Relaxed structures: Fm-3m Cu(110) on Pnma LaYO3(001)

6 cells of Cu(110) on 1 of LaYO3(001), with [1-1-1] along [100]; the film is strained by −1.7% and −2.9% in the plane and +2.5% along its normal. The learned potential PET-MAD placed the film on the substrate, for up to three pairs of terminations. DFT then relaxed up to 6 Å on each side of the interface, with the rest of the substrate held and the rest of the film rigid, and the same atoms of each slab alone.

The slab of Pnma LaYO3(001) alone (14 La, 42 O and 14 Y atoms), relaxed in r2SCAN+rVV10:
70
Lattice="6.0746 0 0 0 8.4871 0 0 0 33.6" pbc="T T F"
O 2.26 0.183 7.222
O 2.263 4.059 7.225
O 0.551 6.366 7.633
La 2.94 6.367 7.748
La 3.257 2.121 7.928
Y 0.226 4.265 8.084
Y 0.224 8.466 8.084
O 5.654 2.121 8.226
O 4.309 4.893 9.122
O 4.305 7.842 9.115
O 1.014 4.527 10.041
O 1.011 8.207 10.041
O 2.721 2.122 10.168
La 5.748 6.364 10.803
Y 3.072 4.263 10.899
Y 3.071 8.466 10.899
La 0.363 2.122 11.078
O 3.391 6.366 11.683
O 4.896 0.587 12.057
O 4.896 3.657 12.057
O 1.859 0.587 12.738
O 1.859 3.657 12.738
O 0.364 6.365 13.101
La 3.339 2.122 13.771
Y 0 0 13.864
Y 0 4.244 13.864
La 2.735 6.365 13.958
O 5.711 2.122 14.628
O 4.215 4.83 14.991
O 4.215 7.901 14.991
O 1.178 4.83 15.672
O 1.178 7.901 15.672
O 2.674 2.122 16.035
La 5.772 6.365 16.705
Y 3.037 0 16.798
Y 3.037 4.244 16.798
La 0.302 2.122 16.891
O 3.401 6.365 17.562
O 4.896 0.587 17.924
O 4.896 3.657 17.924
O 1.859 0.587 18.606
O 1.859 3.657 18.606
O 0.364 6.365 18.968
La 3.339 2.122 19.639
Y 0 0 19.732
Y 0 4.244 19.732
La 2.735 6.365 19.825
O 5.711 2.122 20.496
O 4.215 4.83 20.858
O 4.215 7.901 20.858
O 1.205 4.868 21.516
O 1.205 7.861 21.516
O 2.687 2.122 21.924
La 5.747 6.365 22.541
Y 3.013 0.012 22.675
Y 3.013 4.231 22.675
La 0.329 2.122 22.787
O 3.375 6.365 23.423
O 5.034 0.341 23.587
O 5.034 3.903 23.587
O 1.764 0.622 24.463
O 1.765 3.622 24.464
O 0.385 6.365 25.239
Y 5.866 0.027 25.515
Y 5.866 4.216 25.515
La 2.822 6.365 25.642
La 3.176 2.122 25.766
O 5.575 2.122 26.004
O 3.832 4.444 26.361
O 3.832 8.286 26.361

The strained slab of Fm-3m Cu(110) alone (60 Cu atoms), relaxed in r2SCAN+rVV10:
60
Lattice="6.0746 0 0 0 8.4871 0 0 0 25.6" pbc="T T F"
Cu 4.724 1.131 7.082
Cu 0.674 2.545 7.082
Cu 2.699 3.96 7.082
Cu 4.724 5.374 7.082
Cu 0.674 6.789 7.082
Cu 2.699 8.204 7.082
Cu 0.674 0.424 8.27
Cu 2.699 1.838 8.27
Cu 4.724 3.253 8.27
Cu 0.674 4.667 8.27
Cu 2.699 6.082 8.27
Cu 4.724 7.496 8.27
Cu 4.724 1.131 9.604
Cu 0.674 2.545 9.604
Cu 2.699 3.96 9.604
Cu 4.724 5.374 9.604
Cu 0.674 6.789 9.604
Cu 2.699 8.203 9.604
Cu 0.674 0.423 10.875
Cu 2.699 1.838 10.875
Cu 4.724 3.252 10.875
Cu 0.674 4.667 10.875
Cu 2.699 6.081 10.875
Cu 4.724 7.496 10.875
Cu 4.724 1.13 12.162
Cu 0.674 2.545 12.162
Cu 2.699 3.959 12.162
Cu 4.724 5.374 12.162
Cu 0.674 6.788 12.162
Cu 2.699 8.203 12.162
Cu 0.674 0.423 13.437
Cu 2.699 1.837 13.437
Cu 4.724 3.252 13.437
Cu 0.674 4.666 13.437
Cu 2.699 6.081 13.437
Cu 4.724 7.495 13.437
Cu 4.724 1.131 14.703
Cu 0.674 2.545 14.703
Cu 2.699 3.959 14.703
Cu 4.724 5.374 14.703
Cu 0.674 6.788 14.703
Cu 2.699 8.203 14.703
Cu 0.677 0.425 15.97
Cu 2.702 1.84 15.97
Cu 4.727 3.254 15.97
Cu 0.677 4.669 15.97
Cu 2.702 6.083 15.97
Cu 4.727 7.498 15.97
Cu 4.725 1.131 17.279
Cu 0.675 2.546 17.279
Cu 2.7 3.96 17.279
Cu 4.725 5.375 17.279
Cu 0.675 6.789 17.279
Cu 2.7 8.204 17.279
Cu 0.674 0.424 18.466
Cu 2.699 1.839 18.466
Cu 4.724 3.253 18.466
Cu 0.674 4.668 18.466
Cu 2.699 6.082 18.466
Cu 4.724 7.497 18.466
